Relaxed point defects in HgAl2F6 (Fd-3m)

Each is one defect in a periodic cell, named by the atoms that it adds and removes. Nearby atoms may have rearranged, and its site needn't be the most stable one. Unless it was free, the lattice is the bulk crystal's, which may come from another functional.

One interstitial H atom (Al16F48HHg8, charge +1), loosely relaxed in r2SCAN+rVV10:
73
Lattice="0 9.7249 0 -9.7249 0 0 0 0 9.7249" pbc="T T T"
Al -2.446 7.282 0.005
F -6.096 3.631 0.546
F -1.223 8.503 0.578
F -6.735 1.204 1.18
Hg -3.675 1.223 1.193
F -0.586 1.205 1.199
F -8.523 2.993 1.179
F -3.657 4.288 1.207
Hg -8.504 6.052 1.194
F -5.44 6.07 1.206
F -1.858 6.084 1.22
F -3.643 7.87 1.221
F -8.522 9.142 1.199
F -1.233 3.654 1.837
F -6.073 8.495 1.838
Al -0.017 2.454 2.376
Al -2.445 4.87 2.418
Al -4.858 7.282 2.418
Al -7.274 9.71 2.377
F -8.531 1.197 2.968
F -3.643 6.085 3.007
H -1.561 8.2 3.306
F -6.109 0.554 3.633
F -1.251 1.859 3.613
F -9.174 3.619 3.632
Hg -6.094 3.634 3.609
F -3.026 3.655 3.63
F -1.223 5.443 3.64
F -6.073 6.702 3.631
F -7.872 8.478 3.614
F -4.284 8.505 3.64
Hg -0.594 9.121 4.25
F -3.663 1.205 4.278
F -8.523 6.063 4.278
Al -2.488 2.455 4.846
Al -0.017 4.846 4.846
Al -7.274 7.24 4.846
Al -4.882 9.71 4.846
F -1.231 3.62 5.414
F -6.108 8.497 5.415
Hg -8.664 1.057 5.931
F -5.489 1.197 6.058
F -1.897 1.196 6.057
F -3.684 2.994 6.067
F -8.53 4.239 6.057
F -6.735 6.044 6.066
Hg -3.676 6.051 6.088
F -0.586 6.064 6.066
F -8.532 7.83 6.058
F -3.663 9.142 6.065
F -6.116 3.611 6.693
F -1.251 8.476 6.719
Al -4.893 2.42 7.281
Al -7.307 4.834 7.281
Al -0.017 7.239 7.316
Al -2.489 9.711 7.316
F -3.684 1.205 7.856
F -8.522 6.043 7.856
F -1.231 0.554 8.481
F -6.115 1.832 8.473
F -7.894 3.611 8.472
F -4.316 3.631 8.492
Hg -1.245 3.635 8.49
F -6.096 5.41 8.492
F -1.234 6.701 8.515
F -9.174 8.496 8.48
Hg -6.094 8.481 8.489
F -3.026 8.494 8.515
F -8.531 1.196 9.1
F -3.658 6.071 9.149
Al -7.307 2.42 9.695
Al -4.875 4.852 9.713
Al -0.017 9.71 9.707

One interstitial H atom (Al16F48HHg8, charge -1), loosely relaxed in r2SCAN+rVV10:
73
Lattice="0 9.7249 0 -9.7249 0 0 0 0 9.7249" pbc="T T T"
F -6.083 3.635 0.542
F -1.21 8.504 0.544
F -0.622 1.293 1.037
F -8.423 9.092 1.041
F -6.743 1.183 1.144
F -8.534 2.971 1.141
Hg -3.66 1.198 1.223
F -3.638 4.269 1.179
Hg -8.519 6.054 1.221
F -5.449 6.081 1.179
F -1.849 6.062 1.184
F -3.655 7.87 1.183
F -1.195 3.603 1.884
F -6.113 8.525 1.888
Al -2.399 4.821 2.399
Al -4.894 7.319 2.399
Al -7.467 0.166 2.507
Al -9.553 2.248 2.505
H -9.188 0.528 2.711
F -3.656 6.061 2.931
F -7.821 1.895 3.213
F -5.993 0.517 3.621
F -2.985 3.629 3.638
F -9.201 3.723 3.616
F -6.088 6.732 3.637
Hg -1.222 8.492 3.62
F -1.17 1.852 3.691
Hg -5.925 3.792 3.674
F -1.256 5.465 3.651
F -4.251 8.461 3.652
F -7.863 8.55 3.695
F -3.607 1.196 4.288
F -8.521 6.11 4.287
Al -0.015 4.877 4.833
Al -4.838 9.701 4.836
Al -2.406 2.428 4.853
Al -7.288 7.309 4.854
F -1.221 3.661 5.447
F -6.052 8.493 5.448
Hg -8.528 1.185 6.048
F -8.508 4.295 6.048
Hg -3.66 6.055 6.024
F -5.417 1.205 6.055
F -1.852 1.212 6.08
F -3.634 2.995 6.069
F -6.721 6.079 6.068
F -0.578 6.072 6.07
F -8.501 7.86 6.083
F -3.641 9.136 6.071
F -6.076 3.636 6.697
F -1.231 8.482 6.688
Al -4.856 2.42 7.269
Al -7.295 4.855 7.266
Al -0.006 7.283 7.276
Al -2.429 9.709 7.275
F -3.644 1.204 7.854
F -8.514 6.063 7.852
F -1.208 0.545 8.455
F -6.071 1.852 8.474
F -7.862 3.638 8.469
F -4.291 3.642 8.484
Hg -1.205 3.635 8.541
F -6.076 5.423 8.483
F -1.223 6.709 8.489
F -9.167 8.5 8.459
Hg -6.077 8.509 8.543
F -3.005 8.495 8.489
F -8.499 1.211 9.054
F -3.648 6.071 9.133
Al -9.707 0.006 9.695
Al -7.303 2.411 9.689
Al -4.864 4.854 9.711
Al -2.429 7.288 9.714

One interstitial H atom (Al32F96HHg16, atomic moments summing to 0.5 μB), relaxed in r2SCAN+rVV10:
145
Lattice="-9.7249 0 9.7249 0 9.7249 9.7249 -9.7249 9.7249 0" pbc="T T T"
F -0.576 1.213 1.212
F -3.647 4.289 1.214
F -5.436 6.078 1.215
F -8.511 9.149 1.211
Al -0.002 2.429 2.427
Al -7.296 9.722 2.427
F -3.653 6.072 3.004
F -8.514 10.936 2.999
Hg -6.079 3.641 3.644
F -3.003 3.647 3.645
F -6.078 6.721 3.644
Hg -10.942 8.502 3.643
F -7.869 8.506 3.643
F -10.943 11.58 3.642
F -3.649 1.213 4.284
F -8.511 6.074 4.284
Al -2.434 2.429 4.859
Al -0.002 4.858 4.859
Al -7.296 7.291 4.858
Al -4.867 9.723 4.859
F -6.083 8.508 5.432
F -10.942 13.368 5.432
F -5.441 1.211 6.072
F -3.65 2.999 6.074
F -8.513 4.283 6.071
F -10.302 6.074 6.075
F -6.726 6.074 6.073
Hg -3.649 6.081 6.075
F -0.574 6.074 6.076
F -8.514 7.862 6.072
F -13.375 9.148 6.074
F -3.65 9.151 6.075
F -11.587 10.935 6.072
Hg -8.515 10.941 6.073
F -5.436 10.939 6.076
F -8.51 14.014 6.075
F -6.074 3.65 6.715
F -10.944 8.505 6.716
Al -4.869 2.428 7.289
Al -7.297 4.855 7.288
Al -9.728 7.29 7.29
Al -12.159 9.722 7.29
Al -2.442 9.723 7.298
Al -4.865 12.156 7.292
Al -7.293 14.585 7.292
Al -9.727 17.008 7.298
F -8.513 6.073 7.859
F -13.376 10.937 7.859
F -3.656 10.938 7.871
F -8.512 15.794 7.871
Hg -10.94 3.641 8.506
F -7.87 3.649 8.51
F -6.082 5.433 8.504
F -10.942 6.721 8.508
Hg -15.802 8.505 8.506
F -12.728 8.508 8.509
F -9.154 8.507 8.503
Hg -6.084 8.498 8.501
F -3.013 8.511 8.516
F -10.942 10.295 8.503
F -15.799 11.58 8.511
F -6.081 11.583 8.504
F -14.017 13.369 8.504
Hg -10.946 13.359 8.5
F -7.866 13.37 8.505
F -10.939 16.437 8.516
F -8.513 1.211 9.144
F -3.649 6.075 9.149
F -8.51 10.938 9.149
F -13.371 6.078 9.15
Al -7.297 2.427 9.716
Al -14.587 4.863 9.724
Al -4.866 4.859 9.72
Al -12.156 7.294 9.728
Al -2.434 7.291 9.723
Al -9.727 9.723 9.719
Al -0.001 9.724 9.721
Al -7.294 12.156 9.719
F -10.94 8.511 10.298
F -15.807 13.369 10.293
F -6.079 13.372 10.294
F -10.942 18.234 10.291
F -8.512 2.998 10.935
F -11.583 6.073 10.935
Hg -8.513 6.079 10.937
F -5.436 6.075 10.936
F -13.377 7.867 10.935
F -3.645 7.865 10.94
F -8.51 9.15 10.934
F -16.451 10.937 10.935
Hg -13.377 10.941 10.937
F -10.3 10.94 10.934
F -6.714 10.937 10.927
Hg -3.644 10.949 10.943
F -8.513 12.737 10.927
F -13.374 14.014 10.936
F -11.585 15.804 10.939
Hg -8.507 15.811 10.942
F -10.942 3.647 11.583
F -15.803 8.508 11.583
F -6.068 8.511 11.572
F -10.939 13.382 11.571
Al -7.288 9.722 12.141
Al -9.728 12.162 12.141
Al -12.156 4.866 12.156
Al -14.583 7.294 12.155
Al -4.862 7.291 12.151
Al -12.159 14.588 12.151
F -8.496 10.954 12.699
F -13.37 15.805 12.725
F -7.845 8.49 13.35
F -10.961 11.605 13.348
F -10.939 5.436 13.372
F -14.014 8.51 13.372
Hg -10.874 8.574 13.429
F -15.807 10.295 13.369
F -6.083 10.294 13.368
F -18.879 13.368 13.369
Hg -15.809 13.36 13.364
F -12.739 13.382 13.372
F -9.155 13.367 13.367
F -10.941 15.155 13.368
F -15.794 16.436 13.371
F -14.019 18.234 13.368
F -8.51 6.074 14.011
F -13.375 10.939 14.011
H -9.711 9.74 14.596
Al -4.864 9.724 14.584
Al -12.168 12.162 14.582
Al -9.726 14.585 14.584
Al -17.013 17.007 14.582
F -10.943 13.368 15.155
F -15.807 18.233 15.155
Hg -8.571 10.881 15.739
F -8.496 7.842 15.814
F -11.608 10.953 15.813
F -13.381 12.735 15.799
F -16.44 15.793 15.798
Hg -13.37 15.811 15.806
F -15.805 13.37 16.443
F -10.959 8.491 16.464
F -10.943 10.295 18.229
F -14.016 13.372 18.232
F -15.803 15.158 18.232
F -18.879 18.233 18.228
